Relaxed structures: R-3m KLaO2(0001) on P63/mmc MoSe2(0001)

6 cells of KLaO2(0001) on 8 of MoSe2(0001), with [1-100] along [11-20]; the film is strained by +3.2% and +3.2% in the plane and −2.3% along its normal. The learned potential PET-MAD placed the film on the substrate, for up to three pairs of terminations. DFT then relaxed up to 6 Å on each side of the interface, with the rest of the substrate held and the rest of the film rigid, and the same atoms of each slab alone.

The interface (18 K, 18 La, 32 Mo, 36 O and 64 Se atoms), relaxed in r2SCAN+rVV10:
168
Lattice="6.6199 0 0 0 11.466 0 0 0 57.6" pbc="T T F"
Se 1.66 0.955 7.02
Se 4.97 0.955 7.02
Se 0.005 3.822 7.02
Se 3.315 3.822 7.02
Se 1.66 6.688 7.02
Se 4.97 6.688 7.02
Se 0.005 9.555 7.02
Se 3.315 9.555 7.02
Mo 0.003 1.91 8.675
Mo 3.313 1.91 8.675
Mo 1.658 4.777 8.675
Mo 4.968 4.777 8.675
Mo 0.003 7.643 8.675
Mo 3.313 7.643 8.675
Mo 1.658 10.51 8.675
Mo 4.968 10.51 8.675
Se 1.657 0.954 10.323
Se 4.967 0.954 10.323
Se 0.002 3.82 10.323
Se 3.312 3.82 10.323
Se 1.657 6.687 10.323
Se 4.967 6.687 10.323
Se 0.002 9.553 10.323
Se 3.312 9.553 10.323
Se 0 1.911 13.608
Se 3.31 1.911 13.608
Se 1.655 4.777 13.608
Se 4.965 4.777 13.608
Se 0 7.644 13.608
Se 3.31 7.644 13.608
Se 1.655 10.51 13.608
Se 4.965 10.51 13.608
Mo 1.655 0.956 15.268
Mo 4.965 0.956 15.268
Mo 0 3.822 15.268
Mo 3.31 3.822 15.268
Mo 1.655 6.688 15.268
Mo 4.965 6.688 15.268
Mo 0 9.555 15.268
Mo 3.31 9.555 15.268
Se 0 1.911 16.927
Se 3.31 1.911 16.927
Se 1.655 4.777 16.927
Se 4.965 4.777 16.927
Se 0 7.644 16.927
Se 3.31 7.644 16.927
Se 1.655 10.51 16.927
Se 4.965 10.51 16.927
Se 1.655 0.956 20.171
Se 4.965 0.956 20.171
Se 0 3.822 20.171
Se 3.31 3.822 20.171
Se 1.655 6.688 20.171
Se 4.965 6.688 20.171
Se 0 9.555 20.171
Se 3.31 9.555 20.171
Mo 0 1.911 21.831
Mo 3.31 1.911 21.831
Mo 1.655 4.777 21.831
Mo 4.965 4.777 21.831
Mo 0 7.644 21.831
Mo 3.31 7.644 21.831
Mo 1.655 10.51 21.831
Mo 4.965 10.51 21.831
Se 1.655 0.956 23.49
Se 4.965 0.956 23.49
Se 0 3.822 23.49
Se 3.31 3.822 23.49
Se 1.655 6.688 23.49
Se 4.965 6.688 23.49
Se 0 9.555 23.49
Se 3.31 9.555 23.49
Se 0.008 1.9 26.724
Se 3.317 1.895 26.72
Se 1.66 4.768 26.704
Se 4.967 4.768 26.71
Se 0.013 7.643 26.711
Se 3.316 7.647 26.706
Se 1.664 10.508 26.721
Se 4.972 10.507 26.726
Mo 1.667 0.946 28.385
Mo 4.97 0.952 28.385
Mo 0.01 3.822 28.368
Mo 3.305 3.809 28.368
Mo 1.673 6.675 28.365
Mo 4.966 6.69 28.359
Mo 3.312 9.546 28.381
Mo 0.014 9.553 28.377
Se 0.012 1.918 30.027
Se 3.317 1.91 30.041
Se 1.662 4.773 30.031
Se 4.958 4.779 29.998
Se 0.018 7.624 30.003
Se 3.318 7.633 30.031
Se 1.663 10.502 30.044
Se 4.971 10.496 30.033
K 5.77 0.627 33.091
K 5.903 4.443 33.121
K 5.735 8.319 33.111
O 0.311 2.532 34.664
O 0.305 6.384 34.658
O 0.288 10.196 34.661
O 3.86 0.632 34.879
O 3.879 4.457 34.862
O 3.849 8.287 34.885
La 1.578 0.637 35.738
La 1.576 8.281 35.735
La 1.598 4.458 35.757
La 4.867 2.547 35.97
La 4.865 6.368 35.967
La 4.856 10.195 35.991
O 2.586 2.558 36.972
O 2.583 6.358 36.971
O 2.576 10.194 36.978
O 6.035 0.64 37.077
O 6.045 4.459 37.065
O 6.035 8.278 37.073
K 3.769 0.637 38.866
K 0.459 2.548 38.866
K 3.769 4.459 38.866
K 0.459 6.37 38.866
K 3.769 8.281 38.866
K 0.459 10.192 38.866
O 1.563 0.637 40.732
O 4.873 2.548 40.732
O 1.563 4.459 40.732
O 4.873 6.37 40.732
O 1.563 8.281 40.732
O 4.873 10.192 40.732
La 5.977 0.637 41.878
La 2.667 2.548 41.878
La 5.977 4.459 41.878
La 2.667 6.37 41.878
La 5.977 8.281 41.878
La 2.667 10.192 41.878
O 3.769 0.636 43.024
O 0.459 2.547 43.024
O 3.769 4.458 43.024
O 0.459 6.369 43.024
O 3.769 8.28 43.024
O 0.459 10.191 43.024
K 1.563 0.637 44.891
K 4.873 2.548 44.891
K 1.563 4.459 44.891
K 4.873 6.37 44.891
K 1.563 8.281 44.891
K 4.873 10.192 44.891
O 5.924 0.633 46.708
O 5.924 4.455 46.708
O 5.924 8.277 46.708
O 2.741 2.544 46.778
O 2.741 6.366 46.778
O 2.741 10.188 46.778
La 0.476 2.546 47.798
La 0.476 6.368 47.798
La 0.476 10.19 47.798
La 3.752 0.633 48.005
La 3.752 4.455 48.005
La 3.752 8.277 48.005
O 1.488 0.632 48.917
O 1.488 4.455 48.917
O 1.488 8.277 48.917
O 5.009 2.547 49.116
O 5.009 6.369 49.116
O 5.009 10.191 49.116
K 6.14 0.638 50.638
K 6.14 4.46 50.638
K 6.14 8.282 50.638

The strained slab of R-3m KLaO2(0001) alone (18 K, 18 La and 36 O atoms), relaxed in r2SCAN+rVV10:
72
Lattice="6.6199 0 0 0 11.466 0 0 0 30.72" pbc="T T F"
K 5.801 0.637 6.636
K 5.802 4.46 6.636
K 5.802 8.281 6.636
O 0.295 2.549 8.088
O 0.295 6.37 8.088
O 0.295 10.192 8.088
O 3.855 0.637 8.32
O 3.855 4.459 8.321
O 3.855 8.281 8.32
La 1.585 0.637 9.229
La 1.584 4.459 9.229
La 1.584 8.281 9.229
La 4.856 2.548 9.457
La 4.856 6.37 9.457
La 4.856 10.192 9.457
O 2.579 2.547 10.44
O 2.579 6.37 10.44
O 2.579 10.192 10.44
O 6.041 0.637 10.523
O 6.041 4.459 10.524
O 6.041 8.281 10.523
K 3.768 0.636 12.35
K 0.458 2.547 12.35
K 3.768 4.458 12.35
K 0.458 6.369 12.35
K 3.768 8.28 12.35
K 0.458 10.191 12.35
O 1.562 0.635 14.215
O 4.872 2.546 14.215
O 1.562 4.457 14.215
O 4.872 6.369 14.215
O 1.562 8.28 14.215
O 4.872 10.191 14.215
La 5.975 0.636 15.362
La 2.665 2.547 15.362
La 5.975 4.458 15.362
La 2.665 6.369 15.362
La 5.975 8.28 15.362
La 2.665 10.191 15.362
O 3.768 0.635 16.508
O 0.458 2.546 16.508
O 3.768 4.457 16.508
O 0.458 6.368 16.508
O 3.768 8.279 16.508
O 0.458 10.19 16.508
K 1.561 0.636 18.375
K 4.871 2.547 18.375
K 1.561 4.458 18.375
K 4.871 6.369 18.375
K 1.561 8.28 18.375
K 4.871 10.191 18.375
O 5.922 0.632 20.192
O 5.922 4.454 20.192
O 5.922 8.276 20.192
O 2.74 2.542 20.261
O 2.74 6.364 20.261
O 2.74 10.186 20.261
La 0.474 2.545 21.282
La 0.474 6.367 21.282
La 0.474 10.189 21.282
La 3.751 0.632 21.489
La 3.751 4.454 21.489
La 3.751 8.276 21.489
O 1.487 0.631 22.401
O 1.487 4.453 22.401
O 1.487 8.275 22.401
O 5.008 2.546 22.6
O 5.008 6.368 22.6
O 5.008 10.19 22.6
K 6.138 0.637 24.122
K 6.138 4.459 24.122
K 6.138 8.281 24.122
